Relaxed point defects in ZnMgCd2Te4 (I-42m)

Each is one defect in a periodic cell, named by the atoms that it adds and removes. Nearby atoms may have rearranged, and its site needn't be the most stable one. Unless it was free, the lattice is the bulk crystal's, which may come from another functional.

One Te vacancy (Cd16Mg8Te31Zn8), relaxed in r2SCAN+rVV10:
63
Lattice="-12.796 0 0 -12.796 -12.796 0 6.398 6.398 12.7287" pbc="T T T"
Zn -6.413 -6.413 0.036
Mg -3.244 -3.244 0.019
Mg -15.965 -9.576 0.097
Zn -12.816 -6.471 0.052
Mg -9.576 -3.169 0.097
Zn -6.471 -0.02 0.052
Mg -9.688 -9.688 0.285
Te -17.677 -11.253 1.516
Te -11.253 -4.881 1.516
Te -14.117 -8.142 1.625
Te -7.948 -7.948 1.579
Te -4.882 -4.882 1.58
Te -1.583 -1.583 1.57
Te -8.142 -1.321 1.625
Cd -12.132 -10.073 2.846
Cd -10.073 0.664 2.846
Cd -15.885 -6.489 3.148
Cd -6.489 -3.089 3.148
Cd -12.696 -3.187 3.237
Cd -3.187 0.1 3.237
Cd -19.19 -9.615 3.257
Cd -9.615 -6.394 3.257
Te -11.061 -1.477 4.728
Te -1.477 1.735 4.728
Te -11.159 -8.128 4.826
Te -14.435 -4.731 4.835
Te -4.731 -1.639 4.835
Te -8.128 1.637 4.826
Te -17.485 -8.065 4.874
Te -8.065 -4.689 4.874
Mg -12.787 -6.425 6.332
Mg -6.401 -6.401 6.345
Zn -3.181 -3.181 6.337
Zn -9.627 -3.089 6.31
Mg -6.425 0.009 6.332
Mg 0 0 6.337
Zn -3.089 3.169 6.31
Zn -9.567 -9.567 6.36
Te -11.177 -4.677 7.834
Te -4.729 -4.729 7.837
Te -4.677 1.619 7.834
Te -14.435 -8.059 7.895
Te -8.046 -8.046 7.906
Te -1.655 -1.655 7.882
Te -8.059 -1.639 7.895
Te 1.666 1.666 7.877
Cd -15.976 -6.352 9.522
Cd -9.671 -6.374 9.504
Cd -6.352 -3.18 9.522
Cd -6.374 3.125 9.504
Cd -12.836 -3.201 9.609
Cd -9.619 0.014 9.574
Cd -3.201 -0.04 9.609
Cd 0.014 3.177 9.574
Te -7.964 -4.828 11.194
Te -4.828 4.831 11.194
Te -14.429 -4.826 11.324
Te -11.247 -1.553 11.275
Te -4.826 -1.633 11.324
Te -7.915 1.513 11.259
Te -1.553 1.549 11.275
Te 1.513 4.881 11.259
Zn 6.012 6.012 12.374
